Relaxed structures from a DFT study of the aqueous equilibrium [Ti(OH)4(H2O)2] + Br⁻ + H⁺ ⇌ [TiBr(OH)3(H2O)2] + H2O

They can include metastable forms and fragments. Learned potentials proposed many of the starting structures.

A dissolved species (1 Br, 7 H, 5 O and 1 Ti atoms, singlet), relaxed in B3LYP-D4 in a continuum of water:
14
pbc="F F F"
Ti 0.495 -0.425 -0.179
Br 0.066 1.156 -2.296
O 2.294 -0.161 -0.356
O 0.317 -1.993 -1.101
O -1.729 -0.344 -0.152
O 0.414 -1.06 1.54
O 0.226 1.555 0.82
H 2.708 0.208 -1.152
H -0.55 -2.416 -1.208
H -2.119 -0.205 0.727
H -2.14 0.316 -0.735
H 0.45 -0.502 2.333
H -0.01 2.277 0.213
H -0.421 1.594 1.544

A dissolved species (1 Br, 5 H, 4 O and 1 Ti atoms, singlet), relaxed in B3LYP-D4 in a continuum of water:
11
pbc="F F F"
Ti 0.192 0.414 -0.088
Br 0.143 0.016 -2.553
O -1.424 0.418 0.764
O 1.704 -0.046 0.807
O 0.483 2.192 -0.207
O -0.223 -1.802 0.081
H -1.883 1.262 0.91
H 1.775 -0.808 1.405
H -0.068 2.884 -0.607
H 0.406 -2.423 -0.321
H -1.104 -2.107 -0.191

A dissolved species (1 Br, 3 H, 3 O and 1 Ti atoms, singlet), relaxed in B3LYP-D4 in a continuum of water:
8
pbc="F F F"
Ti -0.131 -0.093 0.169
Br -2.448 0.313 0.818
O -0.042 0.123 -1.603
O 0.903 1.047 1.091
O 0.321 -1.763 0.658
H 0.141 0.925 -2.121
H 1.007 1.996 0.901
H 0.248 -2.548 0.087

A dissolved species (1 Br, 7 H, 5 O and 1 Ti atoms, singlet), relaxed in B3LYP-D4 in a continuum of water:
14
pbc="F F F"
Ti 0.37 0.593 0.081
Br 0.481 -0.485 2.556
O -0.03 2.252 0.69
O 2.173 0.735 -0.059
O -1.767 0.016 0.421
O -0.167 0.729 -1.682
O 0.554 -1.577 -0.401
H 2.769 0.103 -0.491
H 0.197 0.136 -2.359
H -0.89 2.566 1.009
H -2.2 -0.41 -0.337
H 0.566 -2.158 0.379
H -0.125 -1.94 -0.995
H -1.932 -0.559 1.187

A dissolved species with 12 outer waters (1 Br, 31 H, 17 O and 1 Ti atoms, singlet), relaxed in B3LYP-D4 in a continuum of water:
50
pbc="F F F"
Ti 1.051 0.505 -0.163
Br 1.346 0.415 3.079
O 0.542 2.222 -0.044
O 2.849 0.678 -0.126
O -0.996 -0.013 0.396
O 0.771 -0.049 -1.87
O 1.341 -1.574 0.542
H 3.418 -0.112 -0.299
H 1.534 -0.472 -2.358
H -0.354 2.626 0.098
H -1.194 -0.985 0.421
H 1.428 -1.511 1.515
H 0.545 -2.148 0.376
H -1.364 0.4 1.22
O 3.957 -1.822 -0.552
H 4.648 -1.86 0.158
H 3.116 -2.064 -0.118
O -1.063 -2.677 0.119
H -1.47 -3.341 0.694
H -1.408 -2.837 -0.804
O -1.789 1.361 2.578
H -2.464 1.021 3.186
H -0.93 1.246 3.038
O 2.928 -1.149 -3.048
H 3.429 -1.444 -2.256
H 2.739 -1.959 -3.545
O -1.579 -0.353 -3.251
H -2.181 0.211 -2.719
H -0.705 -0.217 -2.813
O -1.962 3.18 0.431
H -2.426 2.608 -0.225
H -2.03 2.68 1.272
O -5.444 0.31 -0.667
H -5.728 0.59 0.218
H -5.496 -0.658 -0.642
O -2.895 1.196 -1.287
H -3.792 0.865 -1.047
H -2.273 0.682 -0.728
O 4.704 0.483 2.766
H 3.726 0.47 2.848
H 5.025 0.595 3.675
O 5.766 -1.694 1.473
H 5.745 -2.455 2.074
H 5.389 -0.943 1.994
O -1.915 -2.918 -2.409
H -1.861 -1.986 -2.756
H -2.847 -3.17 -2.495
O -3.107 5.7 0.579
H -4 5.576 0.935
H -2.727 4.792 0.538

A dissolved species with 12 outer waters (1 Br, 31 H, 17 O and 1 Ti atoms, singlet), relaxed in B3LYP-D4 in a continuum of water:
50
pbc="F F F"
Ti -0.04 0.609 1.363
Br 1.157 -0.063 3.779
O -0.463 2.292 1.929
O 1.577 0.916 0.661
O -1.849 -0.156 2.35
O -1.07 0.431 -0.18
O 0.312 -1.608 1.056
H 2.325 0.276 0.421
H -0.594 0.324 -1.046
H -1.405 2.486 2.163
H -2.385 -0.732 1.75
H 0.71 -2.106 1.788
H -0.495 -2.091 0.817
H -1.862 -0.579 3.25
O -0.15 -0.443 -5.033
H 0.435 -1.24 -4.999
H -1.042 -0.788 -5.189
O -2.997 -1.444 0.245
H -3.887 -1.139 0.013
H -2.382 -0.778 -0.146
O 3.495 -2.131 2.421
H 3.11 -3.021 2.4
H 2.839 -1.59 2.907
O 1.906 -1.95 -1.981
H 1.353 -2.568 -1.478
H 1.342 -1.139 -2.094
O -1.777 -1.225 4.822
H -1.932 -2.183 4.839
H -0.807 -1.127 4.892
O -3.213 2.435 2.193
H -3.077 1.48 2.336
H -3.209 2.531 1.211
O 3.47 -0.765 0.011
H 3.005 -1.284 -0.685
H 3.506 -1.346 0.807
O 0.376 0.234 -2.44
H 0.847 1.095 -2.378
H 0.104 0.103 -3.382
O 1.646 -2.512 -4.704
H 1.289 -3.404 -4.831
H 1.785 -2.427 -3.73
O 1.54 2.574 -1.553
H 1.662 2.058 -0.72
H 2.418 2.912 -1.783
O -2.771 2.586 -0.578
H -2.246 1.755 -0.495
H -2.067 3.27 -0.57
O -0.404 4.146 -0.217
H 0.265 3.736 -0.806
H -0.348 3.594 0.593
